Relaxed structures: Cmcm SrSn(010) on P3121 GaPO4(10-12)

3 cells of SrSn(010) on 1 of GaPO4(10-12), with [100] along [1-210]; the film is strained by +2.7% and −4.5% in the plane and +0.6% along its normal. The learned potential PET-MAD placed the film on the substrate, for up to three pairs of terminations. DFT then relaxed up to 6 Å on each side of the interface, with the rest of the substrate held and the rest of the film rigid, and the same atoms of each slab alone.

The interface (18 Ga, 72 O, 18 P, 12 Sn and 12 Sr atoms), relaxed in r2SCAN+rVV10:
132
Lattice="4.8423 0 0 0 13.858 0 0 0 44.8" pbc="T T F"
O 4.545 3.395 6.961
O 3.987 0.604 8.087
O 1.042 12.638 8.071
P 3.883 3.861 8.176
O 4.039 5.474 8.284
O 2.362 3.64 8.361
O 3.94 10.271 8.625
P 0.245 13.81 8.777
Ga 0.553 11.266 9.121
O 1.285 0.82 9.506
Ga 1.339 2.66 9.465
O 4.514 3.381 9.538
Ga 3.363 6.279 9.663
O 3.338 8.084 9.652
P 3.199 9.589 9.777
O 1.724 10.024 9.797
O 4.498 12.77 10.001
O 1.719 5.833 10.304
O 3.863 10.054 11.103
O 1.839 2.99 11.236
O 4.416 5.927 11.53
Ga 3.556 13.248 11.519
O 3.6 1.192 11.608
P 1.1 6.368 11.584
O 1.146 7.889 11.585
O 1.867 12.585 11.786
P 2.663 2.225 12.251
Ga 0.152 9.248 12.298
O 1.787 5.778 12.816
O 4.468 12.459 12.915
O 3.561 3.264 12.973
Ga 3.517 5.095 12.991
O 1.246 10.503 12.983
P 1.093 12.027 12.996
O 1.773 1.484 13.272
O 4.077 8.337 13.569
O 1.656 12.543 14.323
O 4.194 5.538 14.62
Ga 1.096 1.927 14.901
O 1.139 3.758 14.92
P 3.514 8.853 14.896
O 3.668 10.377 14.909
O 2.047 8.421 14.978
O 4.245 1.305 15.127
P 0.236 4.78 15.615
Ga 2.65 11.709 15.615
O 4.245 8.256 16.103
P 3.514 0.708 16.334
O 2.047 1.139 16.253
O 1.139 5.802 16.311
Ga 1.096 7.633 16.33
O 3.668 13.041 16.322
O 4.194 4.022 16.61
O 1.656 10.875 16.907
O 4.077 1.223 17.661
O 1.773 8.076 17.959
Ga 3.517 4.465 18.239
P 1.093 11.391 18.235
O 1.246 12.915 18.247
O 3.561 6.296 18.258
O 4.468 10.96 18.316
O 1.823 3.843 18.466
Ga 0.229 0.389 18.954
P 2.657 7.318 18.954
O 1.823 10.794 19.441
O 4.468 3.677 19.591
O 3.561 8.34 19.649
O 1.246 1.721 19.66
P 1.093 3.246 19.673
Ga 3.517 10.171 19.668
O 1.773 6.56 19.948
O 4.077 13.413 20.246
O 1.656 3.761 21
O 4.194 10.614 21.297
P 3.514 0.071 21.573
O 3.668 1.595 21.585
Ga 1.096 7.004 21.578
O 1.139 8.834 21.596
O 4.25 6.324 21.704
O 2.038 13.52 21.658
Ga 2.603 2.911 22.322
P 0.245 9.862 22.296
O 2.033 6.051 22.812
O 4.25 13.315 22.779
P 3.526 5.735 22.922
O 3.698 4.198 22.995
O 1.169 10.888 22.98
Ga 1.107 12.7 22.993
O 4.202 9.152 23.302
O 1.444 2.287 23.635
O 4.119 6.31 24.209
O 1.943 8.37 24.448
O 1.879 13.126 24.586
Ga 3.444 9.401 24.945
O 4.184 2.107 24.99
P 0.822 2.565 25.003
O 3.469 11.242 25.268
O 0.97 4.011 25.47
P 2.542 12.366 25.743
P 1.341 8.085 25.828
Ga 4.228 5.42 25.852
O 0.008 8.852 26.049
O 1.487 1.657 26.107
O 1.127 6.618 26.186
Ga 3.313 1.574 26.547
O 3.382 13.462 26.529
O 1.476 11.843 26.702
O 2.357 8.777 26.768
Sr 1.601 4.912 27.843
Sr 0.93 13.772 28.049
Sr 0.862 9.94 28.192
Sn 3.892 2.476 29.133
Sn 3.596 7.258 29.34
Sn 3.395 11.83 29.587
Sn 3.567 4.897 31.058
Sn 3.511 0.343 31.158
Sn 3.516 9.48 31.307
Sr 1.181 2.645 31.694
Sr 1.137 7.188 31.797
Sr 1.053 11.817 31.924
Sr 3.549 0.273 34.602
Sr 3.549 4.893 34.602
Sr 3.549 9.512 34.602
Sn 1.128 2.585 35.336
Sn 1.128 7.204 35.336
Sn 1.128 11.823 35.336
Sn 1.128 0.279 37.261
Sn 1.128 4.899 37.261
Sn 1.128 9.518 37.261
Sr 3.553 2.587 37.822
Sr 3.553 7.206 37.822
Sr 3.553 11.826 37.822

The strained slab of Cmcm SrSn(010) alone (12 Sn and 12 Sr atoms), relaxed in r2SCAN+rVV10:
24
Lattice="4.8423 0 0 0 13.858 0 0 0 22.4" pbc="T T F"
Sr 1.005 0.349 6.601
Sr 1.005 4.968 6.601
Sr 1.005 9.588 6.601
Sn 3.427 2.658 7.196
Sn 3.427 7.278 7.196
Sn 3.427 11.897 7.196
Sn 3.426 0.349 9.107
Sn 3.426 4.968 9.107
Sn 3.426 9.587 9.107
Sr 1.005 2.658 9.819
Sr 1.005 7.277 9.819
Sr 1.005 11.897 9.819
Sr 3.426 0.344 12.564
Sr 3.426 4.963 12.564
Sr 3.426 9.582 12.564
Sn 1.005 2.655 13.298
Sn 1.005 7.274 13.298
Sn 1.005 11.893 13.298
Sn 1.005 0.349 15.223
Sn 1.005 4.969 15.223
Sn 1.005 9.588 15.223
Sr 3.429 2.657 15.784
Sr 3.429 7.276 15.784
Sr 3.429 11.896 15.784
